Relaxed structures: K0.5Ag0.5SbO3/KTaO3 on NaTaO3(001)

Each layer is strained to the substrate's lattice, and an alloy is one ordered cell. In a superlattice, the layers' middles were held while the interfaces relaxed.

Bulk K0.5Ag0.5SbO3, strained in its (001) plane, started from a⁻a⁻c⁺ tilts (K0.5Ag0.5SbO3), relaxed in r2SCAN:
{"group": "Cmcm", "cell": {"a": 7.764, "b": 7.764, "c": 7.951}, "sites": [["Ag", "4c", 0, 0.4939, 0.25], ["K", "4c", 0, 0.0082, 0.75], ["O", "8e", 0.2152, 0, 0], ["O", "8f", 0, 0.2841, 0.5404], ["O", "8g", 0.211, 0.2618, 0.25], ["Sb", "8d", 0.25, 0.25, 0]]}

Bulk K0.5Ag0.5SbO3, strained in its (001) plane, started from a⁻a⁻c⁻ tilts (K0.5Ag0.5SbO3), relaxed in r2SCAN:
{"group": "P2/c", "cell": {"a": 5.49, "b": 5.49, "c": 7.966, "beta": 90.13}, "sites": [["Ag", "2f", 0.5, 0.0012, 0.75], ["K", "2e", 0, 0.4995, 0.75], ["O", "2e", 0, 0.0264, 0.75], ["O", "2f", 0.5, 0.4518, 0.75], ["O", "4g", 0.2128, 0.2873, 0.0125], ["O", "4g", 0.2901, 0.2105, 0.4763], ["Sb", "2a", 0, 0, 0], ["Sb", "2b", 0.5, 0.5, 0]]}

A superlattice of the two layers (6 Ag, 18 K, 72 O, 11 Sb and 13 Ta atoms), relaxed in r2SCAN:
120
Lattice="5.49 0 0 0 5.49 0 0 0 48.0715" pbc="T T T"
O 4.144 4.099 0.075
K 2.776 5.466 1.933
O 0.099 0.21 1.985
Ag 0.029 2.718 1.97
O 2.603 2.653 1.994
O 4.335 3.905 3.676
O 3.911 1.16 3.97
Sb 2.751 2.747 3.975
O 1.583 4.325 3.952
Sb 5.488 5.486 3.972
O 1.167 1.577 4.243
K 2.695 0.047 5.96
Ag 5.46 2.776 5.961
O 3.015 2.89 5.962
O 5.35 5.216 5.962
O 1.185 1.56 7.631
Sb 0 0 7.951
O 3.926 1.181 7.952
Sb 2.745 2.745 7.951
O 1.564 4.309 7.951
O 4.305 3.93 8.272
O 0.149 0.279 9.939
O 2.465 2.596 9.939
Ag 0.033 2.712 9.939
K 2.79 5.445 9.939
O 4.305 3.93 11.606
Sb 0 0 11.927
O 3.926 1.181 11.927
Sb 2.745 2.745 11.927
O 1.564 4.309 11.927
O 1.185 1.56 12.248
K 2.7 0.045 13.915
Ag 5.457 2.778 13.915
O 3.025 2.894 13.915
O 5.341 5.211 13.915
O 1.183 1.563 15.59
O 3.923 1.177 15.906
Sb 2.746 2.745 15.906
O 1.568 4.312 15.906
Sb 0 5.489 15.906
O 4.31 3.925 16.225
O 0.14 0.269 17.896
O 2.477 2.605 17.897
Ag 0.032 2.714 17.9
K 2.794 5.441 17.902
O 4.326 3.909 19.625
Sb 0.002 0.004 19.887
O 3.906 1.165 19.904
Sb 2.741 2.744 19.888
O 1.581 4.331 19.903
O 1.156 1.59 20.179
K 2.712 0.033 21.933
O 2.901 2.837 21.874
Ag 5.462 2.773 21.908
O 5.398 5.333 21.874
O 1.288 1.457 23.783
O 4.045 1.309 23.917
Ta 2.746 2.757 23.881
O 1.437 4.192 23.917
Ta 5.478 5.489 23.879
O 4.16 4.076 23.989
O 0.032 0.032 25.893
O 2.713 2.713 25.892
K 5.489 2.746 25.898
K 2.747 5.488 25.909
Ta 0.002 0.002 27.91
O 1.382 1.364 27.936
O 4.127 1.382 27.913
Ta 2.743 2.743 27.911
O 1.364 4.108 27.912
O 4.109 4.126 27.887
K 2.746 -0.001 29.928
K 0 2.745 29.928
O 2.75 2.75 29.927
O 5.485 5.485 29.927
Ta 0 0 31.945
O 1.372 1.373 31.945
O 4.117 1.372 31.945
Ta 2.745 2.745 31.945
O 1.373 4.118 31.945
O 4.118 4.117 31.945
O 0 0 33.961
K 2.745 0 33.961
K 0 2.745 33.961
O 2.745 2.745 33.961
Ta 0 0 35.977
O 1.372 1.373 35.977
O 4.117 1.372 35.977
Ta 2.745 2.745 35.977
O 1.373 4.118 35.977
O 4.118 4.117 35.977
O 0 0 37.993
K 2.745 0 37.993
K 0 2.745 37.993
O 2.745 2.745 37.993
Ta 0.001 0 40.008
O 1.373 1.371 40.003
O 4.118 1.372 40.007
Ta 2.745 2.744 40.009
O 1.372 4.117 40.009
O 4.118 4.118 40.013
O 0.006 0.007 42.028
K 0 2.744 42.023
O 2.739 2.736 42.022
K 2.745 5.489 42.023
O 4.118 1.372 44.037
Ta 2.747 2.746 44.039
O 1.373 4.115 44.031
O 4.117 4.116 44.009
Ta 5.489 5.487 44.041
O 1.374 1.371 44.058
K 0.001 2.741 46.049
K 2.746 5.486 46.039
O 5.461 5.452 46.048
O 2.771 2.778 46.055
O 1.381 1.359 47.945
O 4.115 1.358 48.033
Ta 2.739 2.73 48.064
O 1.383 4.127 48.053
Sb 0.007 5.489 48.056
